Relaxed structures from a DFT study of interstitial H in amorphous Ga-Zn oxide (Ga:Zn = 5:1)

They can include metastable forms and reference structures, such as a clean host or a free molecule. Learned potentials proposed many of the starting structures, and made any amorphous part.

A periodic cell (Ga60HO102Zn12, charge -1), relaxed in HSE06:
175
Lattice="12.8622 0 0 0 12.8622 0 0 0 12.8622" pbc="T T T"
Zn 6.35 4.855 0.04
O 9.712 8.318 0.048
O 10.708 1.115 0.1
O 12.311 6.558 0.052
Ga 5.039 7.718 0.102
Ga 4.595 1.663 0.162
O 2.221 5.719 0.337
O 8.14 5.602 0.489
O 6.747 8.328 0.456
O 7.972 1.22 0.593
Ga 2.521 9.896 0.56
Ga 8.299 7.365 0.785
O 1.134 8.687 0.815
O 5.03 6.033 0.851
Ga 9.933 9.984 0.916
O 0.593 0.453 0.976
O 3.893 8.764 1.1
O 5.796 11.11 1.095
O 10.561 4.649 1.304
O 2.872 11.548 1.279
O 0.44 3.926 1.409
Ga 11.695 0.712 1.585
Ga 12.227 5.468 1.601
Ga 3.492 5.557 1.673
Ga 6.714 9.684 1.776
O 8.41 10.436 1.847
O 4.49 1.04 1.9
Ga 7.531 1.784 2.265
Zn 12.772 8.461 2.292
O 11.03 9.371 2.268
Zn 4.565 11.97 2.308
O 10.82 12.157 2.296
Ga 1.629 12.494 2.336
O 3.293 3.823 2.403
O 8.56 7.75 2.567
Ga 1.5 3.271 2.726
Ga 10.307 3.487 2.711
O 6.193 3.01 2.78
O 0.626 10.988 2.757
O 11.396 2.013 2.905
O 12.727 6.606 2.936
Ga 4.467 2.506 2.984
O 8.569 3.137 3.027
Zn 4.068 8.326 3.064
Zn 9.038 11.87 3.072
O 1.738 1.53 3.188
O 3.157 6.559 3.163
O 5.981 8.718 3.164
O 7.633 0.282 3.322
Ga 11.724 10.933 3.453
O 5.914 5.912 3.699
Ga 7.169 4.297 3.827
Ga 7.171 7.327 3.811
Ga 9.65 8.791 3.786
O 5.268 11.743 4.145
O 2.524 12.114 4.054
O 10.876 4.477 4.154
O 12.842 9.19 4.224
O 1.193 4.304 4.26
O 3.217 9.588 4.28
O 10.031 10.576 4.267
O 8.263 5.684 4.352
Ga 1.521 10.3 4.353
Ga 2.252 5.835 4.583
Ga 2.594 0.922 4.741
O 4.129 1.932 4.726
O 10.658 7.489 4.659
O 12.214 12.391 4.715
Zn 11.258 1.255 4.76
Ga 6.762 12.52 4.823
Ga 9.914 5.85 5.019
Ga 12.533 7.463 4.952
O 8.115 8.485 4.953
Ga 12.409 4.253 5.142
O 6.078 3.938 5.336
Ga 4.311 10.678 5.301
Ga 5.232 5.578 5.41
O 1.534 7.282 5.363
O 9.642 0.604 5.563
O 3.463 5.149 5.843
O 7.794 11.346 5.759
O 12.268 2.637 5.954
O 12.296 5.811 6.002
Zn 9.846 11.593 6.037
O 6.589 1.016 6.087
Ga 5.391 2.43 6.071
O 1.559 0.942 6.232
O 5.533 9.612 6.224
Ga 7.367 9.611 6.165
O 1.19 10.715 6.219
Ga 0.351 12.368 6.237
O 5.643 6.885 6.516
Ga 8.404 1.346 6.677
O 8.26 3.129 6.677
O 9.908 5.643 6.871
O 3.857 11.609 6.85
O 12.489 8.061 6.956
O 10.451 10.052 6.972
Ga 0.764 2.332 7.149
Ga 1.516 7.83 7.189
Ga 4.758 8.255 7.223
O 3.036 8.879 7.175
Zn 12.303 10.021 7.448
O 4.464 2.922 7.531
Ga 11.383 6.646 7.575
O 12.026 12.196 7.597
Ga 9.053 4.28 7.742
Ga 3.195 4.813 7.69
O 1.752 3.665 7.941
O 7.785 9.08 7.875
Ga 2.353 10.653 7.865
O 2.014 6.373 8.202
O 8.734 0.56 8.309
Ga 9.529 9.372 8.35
Ga 4.941 11.74 8.385
O 10.15 7.659 8.723
O 0.988 9.439 8.675
O 1.639 12.217 8.704
O 0.353 1.751 8.836
O 10.117 3.297 8.911
O 6.575 11.151 8.915
O 4.392 5.26 8.959
O 8.114 5.306 9.02
O 12.152 5.789 9.023
O 5.21 8.269 9.057
O 4.465 0.406 9.231
Ga 4.749 2.197 9.178
Ga 12.745 12.728 9.214
O 3.668 10.656 9.297
Ga 9.709 1.587 9.454
Ga 6.733 9.364 9.559
Ga 0.99 6.096 9.689
O 9.621 10.659 9.68
Zn 8.125 12.066 9.723
Ga 1.382 2.965 9.78
Ga 8.814 6.884 9.773
O 6.335 2.684 9.967
Zn 11.126 4.583 10.026
Ga 4.943 6.6 9.997
O 11.225 0.784 10.185
O 3.194 2.633 10.168
Ga 7.049 4.356 10.203
Zn 2.798 12.592 10.21
O 7.811 8.194 10.436
Ga 0.712 9.495 10.515
O 12.613 11.257 10.457
O 1.164 4.564 10.673
Ga 3.966 9.456 10.656
O 1.157 7.532 10.845
O 8.636 1.112 10.921
Ga 10.939 10.661 10.927
O 6.162 5.704 11.032
H 3.236 2.552 11.16
O 9.984 6.127 11.15
O 11.783 8.971 11.15
O 5.589 10.104 11.214
O 4.152 7.68 11.326
O 0.574 2.172 11.54
O 2.332 9.926 11.532
Ga 11.61 1.946 11.602
O 8.133 3.691 11.585
O 10.959 3.651 11.651
O 7.886 11.687 11.729
Ga 7.123 1.984 11.783
Ga 11.036 7.487 11.923
O 5.605 0.519 11.97
Ga 1.707 0.758 12.222
Ga 6.143 11.596 12.206
Ga 9.141 0.041 12.454
Ga 9.515 4.62 12.468
O 10.347 11.29 12.549
Zn 1.495 3.902 12.553
Ga 1.241 7.157 12.648
O 2.878 2.26 12.688
O 5.832 2.997 12.786

A periodic cell (Ga60O102Zn12), relaxed in r2SCAN:
174
Lattice="12.8622 0 0 0 12.8622 0 0 0 12.8622" pbc="T T T"
O 10.675 1.052 0.138
O 2.876 2.594 0.1
O 9.72 8.233 0.068
Ga 1.126 2.12 0.364
O 7.901 1.235 0.514
O 2.283 5.825 0.515
O 6.727 8.23 0.457
O 8.154 5.508 0.597
Ga 2.505 9.872 0.595
O 4.982 5.895 0.664
Ga 8.293 7.291 0.832
O 1.072 8.707 0.855
Ga 9.922 9.925 0.907
O 3.878 8.669 1.042
O 5.769 11.069 1.012
O 0.498 0.615 1.239
O 10.648 4.563 1.278
O 0.547 3.631 1.429
Ga 12.36 5.297 1.431
O 2.829 11.501 1.367
Ga 11.54 0.712 1.711
O 4.462 1.009 1.743
Ga 6.688 9.648 1.713
O 8.382 10.401 1.806
Ga 3.643 5.631 1.854
Ga 7.51 1.79 2.203
Zn 4.578 11.969 2.223
O 11.027 9.315 2.267
O 10.762 12.064 2.278
Zn 12.715 8.29 2.358
Ga 1.635 12.49 2.429
O 6.157 3.022 2.581
O 3.367 3.924 2.602
O 8.527 7.713 2.601
Ga 10.284 3.542 2.769
O 0.017 6.41 2.751
O 0.597 11.006 2.822
Ga 4.46 2.431 2.89
Ga 1.604 3.356 2.927
O 11.288 2.017 3.006
O 8.527 3.187 2.968
Zn 4.075 8.406 3.043
Zn 8.983 11.804 3.067
O 5.967 8.776 3.17
O 7.646 0.296 3.271
O 1.9 1.589 3.257
O 3.229 6.629 3.313
O 5.9 5.873 3.398
Ga 11.698 10.89 3.467
Ga 7.128 4.349 3.653
Ga 9.629 8.761 3.772
Ga 7.085 7.357 3.873
O 5.258 11.755 4.068
O 2.488 12.114 4.149
O 10.799 4.5 4.253
O 12.785 9.183 4.255
O 3.199 9.598 4.272
O 10.005 10.546 4.27
O 1.144 4.372 4.377
O 8.151 5.716 4.438
Ga 1.492 10.272 4.401
O 4.251 1.86 4.671
Ga 2.154 5.946 4.653
O 10.676 7.47 4.669
Ga 2.691 0.917 4.839
O 12.125 12.396 4.762
Ga 6.75 12.527 4.764
Zn 11.234 1.306 4.862
O 8.12 8.511 4.949
Ga 5.107 5.598 5.111
Ga 9.815 5.889 5.07
O 6.025 3.99 5.167
Ga 12.34 4.301 5.235
Ga 12.469 7.611 5.241
Ga 4.265 10.745 5.251
O 1.489 7.407 5.438
O 9.635 0.632 5.634
O 7.816 11.385 5.721
O 3.436 5.202 5.824
O 5.597 7.149 5.86
O 6.58 0.994 6.049
Ga 5.476 2.48 6.006
O 12.249 2.664 6.029
Zn 9.862 11.605 6.015
O 12.357 5.848 6.131
Ga 7.397 9.652 6.159
Ga 0.358 12.387 6.209
O 1.565 0.964 6.276
O 5.556 9.825 6.325
O 1.191 10.72 6.272
Ga 8.337 1.31 6.717
O 8.062 3.091 6.796
O 3.792 11.701 6.781
O 9.938 5.595 6.908
Ga 4.794 8.268 7.039
O 10.525 10.096 6.974
O 12.492 8.091 7.135
O 3.09 8.919 7.123
Ga 0.766 2.357 7.215
Ga 1.581 7.893 7.313
O 4.471 2.95 7.435
Ga 3.289 4.706 7.642
Zn 12.358 10.101 7.554
Ga 9.032 4.231 7.733
Ga 11.431 6.572 7.697
O 12.223 12.182 7.715
O 7.881 8.937 7.79
Ga 2.419 10.732 7.93
O 1.814 3.647 7.984
Ga 5.101 11.607 8.149
O 2.133 6.392 8.236
O 8.721 0.476 8.323
Ga 9.591 9.335 8.313
O 1.099 9.471 8.721
O 10.16 3.237 8.839
O 10.222 7.627 8.778
O 5.353 8.068 8.823
O 6.668 10.966 8.807
O 4.975 0.363 8.949
O 0.399 1.762 8.911
O 4.518 5.139 8.906
O 8.121 5.317 8.978
Ga 4.827 2.18 9.072
O 12.254 5.692 9.122
O 1.871 12.254 9.052
O 3.859 10.555 9.17
Ga 0.057 12.742 9.338
Ga 9.787 1.509 9.372
Ga 6.765 9.213 9.449
Zn 8.071 11.992 9.642
Ga 1.12 6.04 9.713
O 9.595 10.608 9.673
O 6.451 2.676 9.833
Ga 8.847 6.848 9.782
Ga 1.625 2.8 9.857
Ga 4.941 6.577 9.891
Zn 11.148 4.48 10.02
Ga 6.965 4.407 10.08
Zn 3.367 12.857 10.12
O 11.252 0.672 10.159
O 3.298 2.1 10.165
O 7.826 8.138 10.447
O 12.638 11.221 10.509
O 1.627 4.518 10.631
Ga 0.735 9.494 10.562
Ga 3.923 9.466 10.635
O 1.215 7.51 10.866
Ga 10.934 10.649 10.901
O 8.823 1.259 10.954
O 6.115 5.704 11.018
O 9.992 6.069 11.156
O 4.119 7.647 11.2
O 11.791 8.953 11.177
O 5.608 9.925 11.172
O 0.509 2.052 11.53
Ga 11.527 1.84 11.574
O 10.916 3.57 11.64
O 8.064 3.837 11.57
O 2.349 9.946 11.556
O 7.572 12.013 11.573
Ga 7.313 2.123 11.665
O 4.534 12.827 11.808
Ga 11.053 7.44 11.906
Ga 5.891 11.514 12.08
Zn 2.626 4.351 12.226
Ga 9.061 0.022 12.42
O 5.751 2.763 12.499
Ga 9.539 4.617 12.477
O 10.139 11.239 12.472
Ga 1.244 7.189 12.689
Ga 4.415 1.526 12.799
Zn 6.392 4.731 12.832
O 12.364 6.431 12.781
Ga 5.033 7.645 12.848
